Computed properties of Sr2AgPdAu8 (P-6m2)

This crystal was modelled from SrPdAu4 (P-6m2; itself a constructed crystal) by making a 1 + 1 superlattice of Pd and Ag (0001) planes.

Method
VASP relaxed the cell in r2SCAN, with PBE PAW potentials (Sr_sv, Pd, Ag, Au), a 450 eV cutoff, Gaussian smearing of 0.1 eV. A copy was also relaxed with PBEsol (VASP) and the machine-learned potential PET-MAD-S 1.6.

Computing times, on virtual CPUs of a shared Intel Xeon server
Method | k-points | One run
r2SCAN (VASP) | 6×6×3 | not given
r2SCAN (GPAW) | 6×6×3 | 2.1 min on 8 CPUs
PBEsol (VASP) | 6×6×3 | not given
MS-B86bl (VASP) | 6×6×3 | not given
rSCAN (GPAW) | 6×6×3 | 3.3 min on 4 CPUs
HSE06 (VASP) | 6×6×4 | not given
PET-MAD-S 1.6 | n/a | under 1 s on 1 CPU
One run is the wall time to compute the 12-atom cell from scratch, at fixed geometry with those k-points, plus any analysis of its bands, orbitals and charges, which differs between methods. HSE06 (VASP) takes its exact exchange from every second k-point along each axis.

The density of states is a broadened average over interpolated bands, and can be 20% or more from the value at the Fermi level itself.

Structure
The crystal is hexagonal, P-6m2 (No. 187), with a = 5.625 Å, c = 9.194 Å. Its sites are Sr 1a (0, 0, 0), 1b (0, 0, 1/2); Ag 1c (1/3, 2/3, 0); Pd 1d (1/3, 2/3, 1/2); Au 1e (2/3, 1/3, 0), 1f (2/3, 1/3, 1/2), 6n (0.0018, 0.5009, 0.252).

Properties
Formation energy (eV/atom): r2SCAN gives −0.493, PBEsol gives −0.446, PET-MAD-S 1.6 gives −0.467
Volume per atom (Å³): r2SCAN gives 21.00, PBEsol gives 20.35, PET-MAD-S 1.6 gives 21.19
Bulk modulus (GPa): PET-MAD-S 1.6 gives 95
Density of states within 0.4 eV of E_F (states/eV per atom): r2SCAN gives 0.30, PBEsol gives 0.30

It has no band gap in r2SCAN. It has none in HSE06 either. With 8×8×4 k-points in place of 6×6×3, r2SCAN gives a density of states within 0.4 eV of E_F of 0.34 states/eV per atom.

Stability
At 0 K, PET-MAD-S 1.6 finds no imaginary vibration in a supercell of 48 atoms.